Relaxed surfaces of ZnAs2 (P21/c)

Miller indices refer to the conventional cell with roughly a = 9.3 Å, b = 7.7 Å, c = 8.0 Å, beta = 102.5°. A slab's termination, or an adsorbate's site, needn't be the most stable one. Unless it was free, the lattice is the bulk crystal's, which may come from another functional.

A (100) slab (32 As and 16 Zn atoms), relaxed in r2SCAN:
48
Lattice="7.6904 0 0 0 8.0147 0 0 0 30.0341" pbc="T T F"
As 7.249 1.027 6.842
As 4.287 5.035 6.842
Zn 4.874 0.999 7.384
Zn 6.661 5.006 7.384
As 7.596 2.943 8.34
As 3.873 3.068 8.256
As 3.94 6.95 8.34
As 7.663 7.076 8.256
Zn 1.925 3.023 9.754
Zn 1.92 7.03 9.754
As 5.695 2.971 9.886
As 5.841 6.978 9.886
As 1.986 1.015 11.095
As 1.859 5.022 11.095
Zn 5.756 0.963 11.239
Zn 5.78 4.97 11.239
As 0.107 0.99 12.632
As 3.738 4.997 12.632
As 3.787 0.997 12.708
As 0.058 5.004 12.708
As 0.592 2.981 13.982
Zn 3.083 3.016 14.008
Zn 0.763 7.024 14.008
As 3.253 6.988 13.982
Zn 6.928 2.993 16.026
Zn 4.608 7.001 16.026
As 4.437 3.029 16.052
As 7.098 7.036 16.052
As 3.904 1.005 17.327
As 7.632 5.013 17.327
As 7.583 1.013 17.403
As 3.952 5.02 17.403
Zn 1.935 1.039 18.795
Zn 1.911 5.047 18.795
As 5.705 0.988 18.939
As 5.831 4.995 18.939
As 1.85 3.039 20.148
As 1.996 7.046 20.148
Zn 5.77 2.987 20.28
Zn 5.766 6.994 20.28
As 3.751 3.067 21.694
As 0.095 7.074 21.694
As 0.028 2.941 21.778
As 3.817 6.948 21.778
Zn 2.816 1.004 22.65
Zn 1.029 5.011 22.65
As 0.442 0.975 23.193
As 3.404 4.982 23.193

A (110) slab (32 As and 16 Zn atoms), relaxed in r2SCAN:
48
Lattice="8.0147 0 0 -2.0041 11.8793 0 0 0 23.699" pbc="T T F"
As 5.038 1.231 6.926
As 1.072 8.542 7.276
As 4.93 8.662 7.289
As 3.111 2.609 7.512
Zn 3.053 5.015 7.473
Zn 6.985 5.047 7.478
As 6.928 2.631 7.591
Zn 1.009 1.394 7.672
As 1.019 6.183 7.847
As 5.01 6.303 7.769
Zn -0.988 8.999 8.635
As 2.979 9.152 8.705
Zn 2.996 11.597 8.912
As -0.972 11.424 9.246
As 6.992 2.63 10.046
As 2.999 2.72 9.966
As 5.015 6.143 10.232
As 0.994 6.139 10.302
As 6.986 0.233 10.393
As 3.054 0.327 10.405
Zn 3.011 7.609 10.639
As -1.009 7.493 10.68
Zn 0.975 3.738 10.842
Zn 5.003 3.749 10.86
Zn 7.018 0.096 12.839
Zn 3.032 0.107 12.857
As 3.011 8.231 13.019
Zn -1.008 8.114 13.06
As 0.952 3.517 13.294
As 5.035 3.612 13.306
As 1.009 9.584 13.397
As 5.002 9.58 13.467
As 1.008 1.124 13.733
As 5.029 1.214 13.653
As 2.975 4.3 14.453
Zn 7.021 4.126 14.787
As -0.977 6.571 14.994
Zn 2.99 6.725 15.064
As 5.007 9.42 15.93
As 0.984 9.541 15.852
Zn 2.997 2.45 16.027
As 5.093 1.214 16.108
As 0.896 1.235 16.187
Zn -1.05 10.709 16.226
Zn 3.032 10.677 16.22
As 5.087 7.061 16.41
As 0.93 7.181 16.423
As 6.983 2.613 16.773

A (210) slab (48 As and 24 Zn atoms), relaxed in r2SCAN with the first 32 atoms held:
72
Lattice="8.0147 0 0 -2.0041 17.8479 0 0 0 27.1622" pbc="T T F"
Zn 0.994 0.003 11.29
Zn 2.998 17.841 11.296
As 1.005 2.451 11.547
As 4.996 2.455 11.484
As 0.997 11.328 11.713
As 5.021 11.324 11.777
Zn 1.008 13.776 11.971
Zn 5.015 13.786 11.965
Zn 2.997 8.064 12.108
As 7.027 7.92 12.23
Zn 3.013 3.729 12.323
As 6.997 3.552 12.39
As 3.01 14.503 13.106
As -0.997 14.426 13.151
As -1.015 16.821 13.534
As 5.004 8.122 13.601
As 1.013 8.179 13.628
As 3.009 16.878 13.562
As 0.995 10.574 14.011
As 5.003 10.497 14.057
Zn 7.004 3.423 14.84
As 3.02 3.6 14.773
As 0.985 17.08 14.933
Zn 5.016 16.935 15.055
Zn -1.01 11.223 15.191
Zn 2.998 11.214 15.197
As -0.999 13.672 15.449
As 2.992 13.676 15.386
As 0.997 4.7 15.615
As 5.021 4.697 15.678
Zn 1.008 7.149 15.872
Zn 5.015 7.159 15.866
As 3.058 16.885 6.729
Zn -0.983 16.633 7.519
As 3.087 0.089 7.74
As 6.976 0.084 7.85
As -0.966 14.314 8.235
Zn 3.022 15.099 8.407
Zn 3.04 2.369 8.515
Zn 6.987 2.399 8.542
As 5.005 3.462 9.223
As 1.013 3.347 9.261
As 1.054 5.754 9.534
As 4.945 5.84 9.574
As 5.086 14.686 9.674
As 0.96 14.764 9.699
As 0.994 17.186 10.082
As 5.005 17.078 10.158
As 3.024 10.217 10.751
Zn 7.02 5.717 11.004
As 2.983 5.844 11.055
Zn -1.002 10.115 11.315
Zn 1 14.884 15.847
As 7.034 1.308 16.107
Zn 2.997 1.435 16.158
As 4.989 14.782 16.411
As 3.008 7.921 17.004
As 7.019 7.814 17.08
As -0.961 10.236 17.463
As 2.927 10.313 17.488
As 5.072 1.312 17.588
As 0.948 1.398 17.629
As 5.012 3.69 17.939
As 0.989 3.804 17.901
Zn 3.03 4.753 18.62
Zn 6.977 4.783 18.647
Zn 4.991 9.9 18.755
As 0.964 10.685 18.927
As 3.041 7.067 19.312
As 6.93 7.063 19.423
Zn 0.981 8.367 19.643
As 4.955 8.115 20.433

A (120) slab (48 As and 24 Zn atoms), relaxed in r2SCAN with the first 24 atoms held:
72
Lattice="8.0147 0 0 4.0064 19.6735 0 0 0 26.2103" pbc="T T F"
Zn 9.023 18.705 12.003
As 7.016 17.217 12.14
As 11.007 17.183 12.086
As 4.993 18.603 12.162
As 5.013 7.332 12.255
As 9.004 7.27 12.267
Zn 3.012 3.892 12.821
Zn 7.019 3.897 12.811
Zn 2.997 10.722 12.79
As 9.01 13.872 12.827
As 5.003 13.837 12.909
As 7.027 10.679 12.974
As 2.989 8.31 13.236
As 5.014 5.152 13.301
As 9.022 5.116 13.384
Zn 7.02 8.266 13.42
Zn 7.005 15.096 13.389
Zn 11.012 15.092 13.4
As 9.028 11.719 13.944
As 5.024 0.386 14.049
As 5.004 11.657 13.956
As 3.001 1.771 14.071
As 7.025 1.806 14.124
Zn 0.994 0.283 14.208
As 3.176 4.679 6.758
As 5.06 3.112 6.904
As 6.872 4.764 6.884
Zn 1.01 3.624 7.331
As 10.952 18.776 8.535
As 7.057 18.639 8.554
As 3.017 5.473 9.051
Zn 5 2.339 9.217
As 7 5.416 9.24
As 1.032 2.305 9.492
Zn 4.965 15.374 9.734
Zn 9.065 15.352 9.738
As 11.019 16.66 9.665
As 8.979 19.62 9.732
As 7.018 16.545 9.78
Zn 5.021 19.504 9.773
Zn 9.055 6.268 10.044
Zn 4.968 6.293 10.07
As 7.014 3.271 10.443
As 3.027 3.387 10.407
As 3.028 11.526 10.402
As 9.142 13.055 10.506
As 4.894 13.091 10.566
Zn 7.016 11.997 10.926
Zn 3 6.991 15.285
As 5.123 5.897 15.644
As 8.89 5.933 15.705
As 6.989 7.463 15.808
As 6.99 15.601 15.803
As 11.017 15.717 15.767
Zn 5.049 12.695 16.141
Zn 8.976 12.721 16.166
As 2.999 2.443 16.431
Zn 9.002 19.158 16.437
As 7.013 2.328 16.545
Zn 0.952 3.637 16.472
Zn 5.052 3.615 16.477
As 5.044 19.042 16.478
As 8.985 16.683 16.718
As 3.017 13.573 16.97
Zn 5.017 16.649 16.993
As 7 13.516 17.159
As 7.079 0.212 17.676
As 2.959 0.35 17.656
Zn 9.007 15.365 18.879
As 3.145 14.225 19.326
As 4.957 15.877 19.306
As 6.841 14.309 19.452
